Relaxed surfaces of Li2MgTlSbSe4 (R3m)

Miller indices refer to the conventional cell with roughly a = 4.2 Å, c = 42.7 Å. A slab's termination, or an adsorbate's site, needn't be the most stable one. Unless it was free, the lattice is the bulk crystal's, which may come from another functional.

A (0001) slab (4 Li, 2 Mg, 2 Sb, 8 Se and 2 Tl atoms), relaxed in r2SCAN+rVV10 with the first 8 atoms held:
18
Lattice="4.1682 0 0 0 7.2195 0 0 0 28.7195" pbc="T T F"
Se 0 0 12.453
Se 2.084 3.61 12.453
Li 0 2.406 14.3
Li 2.084 6.016 14.3
Se 2.084 1.203 15.577
Se 0 4.813 15.577
Li 0 0 16.192
Li 2.084 3.61 16.192
Tl 0 0.001 7.377
Se 0 2.38 9.189
Se 2.084 6.027 9.233
Sb 2.084 1.244 10.7
Sb 0 4.911 10.988
Mg 2.084 1.156 18.079
Mg 0 4.855 18.128
Se 0 0.026 19.074
Se 2.084 3.574 19.077
Tl 0 2.329 21.023

A (11-20) slab (10 Li, 5 Mg, 5 Sb, 20 Se and 5 Tl atoms), relaxed in r2SCAN+rVV10 with the first 9 atoms held:
45
Lattice="7.2195 0 0 2.4065 14.3195 0 0 0 22.7363" pbc="T T F"
Se 7.219 0.039 11.368
Tl 2.406 2.552 11.368
Se 4.813 4.583 11.368
Sb 7.219 6.251 11.368
Se 2.406 7.806 11.368
Li 4.813 9.653 11.368
Se 7.219 10.929 11.368
Li 2.406 11.545 11.368
Mg 7.219 13.496 11.368
Se 2.425 14.237 6.993
Tl 2.285 2.613 7.101
Li 2.334 11.626 7.072
Se 7.136 11.007 7.158
Se 4.566 4.431 7.324
Sb 7.428 6.319 7.385
Se 2.265 7.822 7.384
Mg 7.354 13.452 7.437
Li 5.097 9.681 7.601
Se 5.987 7.746 9.047
Tl 5.952 2.456 9.136
Sb 3.643 6.111 9.174
Li 8.535 9.59 9.2
Se 3.615 10.956 9.224
Mg 3.492 13.548 9.171
Se 3.519 0.146 9.284
Se 1.073 4.645 9.322
Li 6.015 11.609 9.305
Se 1.073 4.645 13.414
Li 6.015 11.609 13.431
Se 3.519 0.146 13.452
Li 8.535 9.59 13.537
Se 3.615 10.956 13.512
Tl 5.952 2.456 13.601
Sb 3.643 6.111 13.562
Mg 3.492 13.548 13.566
Se 5.987 7.746 13.689
Li 5.097 9.681 15.135
Mg 7.354 13.452 15.299
Se 4.566 4.431 15.412
Sb 7.428 6.319 15.352
Se 2.265 7.822 15.352
Tl 2.285 2.613 15.635
Se 7.136 11.007 15.578
Li 2.334 11.626 15.664
Se 2.425 14.237 15.743

A (0001) slab (2 Li, 1 Mg, 1 Sb, 4 Se and 1 Tl atoms), relaxed in r2SCAN+rVV10 with the first 4 atoms held:
9
Lattice="4.1682 0 0 -2.0841 3.6097 0 0 0 26.2067" pbc="T T F"
Sb 2.084 1.203 10.898
Se 0 0 12.453
Li 0 2.406 14.3
Se 2.084 1.203 15.577
Tl 0 0 7.308
Se 0 2.406 9.117
Li 0 0 16.36
Mg 2.084 1.203 18.314
Se 0 0 18.934

A (1 0 -1 10) slab (8 Li, 4 Mg, 4 Sb, 16 Se and 4 Tl atoms), relaxed in r2SCAN+rVV10 with the first 13 atoms held:
36
Lattice="4.1682 0 0 0 18.7037 0 0 0 25.125" pbc="T T F"
Li 0 8.938 11.515
Se 2.084 10.69 11.615
Se 2.084 6.75 11.782
Sb 0 4.785 11.861
Se 2.084 2.735 12.013
Li 0 11.935 12.14
Tl 0 0.406 12.398
Mg 0 14.977 12.727
Se 2.084 16.412 13.093
Li 2.084 11.26 14.278
Se 0 13.012 14.378
Se 0 9.072 14.545
Sb 2.084 7.108 14.625
Mg 0 10.336 7.537
Se 2.084 11.671 7.492
Se 0 8.222 8.825
Li 2.084 6.572 9.078
Se 0 4.427 9.16
Se 0 0.429 9.38
Sb 2.084 2.371 9.364
Li 2.084 9.46 9.443
Tl 2.084 16.706 9.744
Mg 2.084 12.631 9.871
Se 0 14.067 10.332
Se 0 5.055 14.787
Li 2.084 14.306 14.888
Tl 2.084 2.598 15.45
Mg 2.084 17.45 15.471
Se 0 0.15 15.993
Li 0 13.818 16.866
Se 2.084 11.272 16.974
Se 2.084 15.453 17.138
Sb 0 9.517 17.159
Se 2.084 7.273 17.413
Li 0 16.791 17.586
Tl 0 5.207 17.827

A (10-17) slab (8 Li, 4 Mg, 4 Sb, 16 Se and 4 Tl atoms), relaxed in r2SCAN+rVV10 with the first 16 atoms held:
36
Lattice="4.1682 0 0 -2.0841 16.613 0 0 0 25.7606" pbc="T T F"
Tl 0 0.98 10.674
Se 2.084 3.34 10.682
Sb 0 5.388 10.873
Se 0 14.817 10.911
Se 2.084 7.338 11.122
Li 0 9.54 11.223
Se 2.084 11.251 11.613
Li 0 12.391 12.338
Mg 0 15.293 13.423
Tl 2.084 2.81 13.786
Se 0 5.17 13.793
Se 0 0.034 14.022
Sb 2.084 7.218 13.985
Se 0 9.168 14.233
Li 2.084 11.37 14.334
Se 0 13.081 14.724
Mg 0 11.624 7.634
Tl 0 15.883 7.643
Se 0 1.532 7.67
Se 2.084 13.018 7.699
Sb 2.084 3.499 8
Se 0 5.498 8.072
Li 2.084 7.506 8.438
Se 0 9.293 8.415
Li 2.084 10.171 9.391
Mg 2.084 13.447 10.268
Li 2.084 14.295 15.456
Mg 0 0.665 16.494
Se 2.084 6.974 16.662
Sb 0 9.149 16.899
Se 2.084 2.006 17.04
Tl 0 4.655 17.043
Se 2.084 10.944 16.964
Li 0 13.451 17.347
Se 2.084 15.06 17.861
Li 0 16.337 18.426

A (0001) slab (6 Li, 3 Mg, 3 Sb, 12 Se and 3 Tl atoms), relaxed in r2SCAN+rVV10 with the first 12 atoms held:
27
Lattice="7.2195 0 0 3.6097 6.2523 0 0 0 28.7195" pbc="T T F"
Se 0 0 12.453
Se 3.61 2.084 12.453
Se 7.219 4.168 12.453
Li 2.406 0 14.3
Li 6.016 2.084 14.3
Li 2.406 4.168 14.3
Se 4.813 0 15.577
Se 1.203 2.084 15.577
Se 4.813 4.168 15.577
Li 0 0 16.192
Li 3.61 2.084 16.192
Li 7.219 4.168 16.192
Tl 3.609 2.084 7.412
Tl 3.61 6.252 7.412
Se 2.4 0.011 9.218
Se 6.01 2.073 9.218
Se 2.419 4.168 9.218
Sb 4.819 0.011 10.897
Sb 1.209 2.07 10.897
Sb 4.798 4.166 10.897
Mg 1.229 2.082 18.153
Mg 4.798 4.19 18.153
Mg 8.409 6.229 18.153
Se 7.203 0.026 18.998
Se 3.64 2.083 18.998
Se 7.203 4.139 18.996
Tl 6.017 2.085 20.992
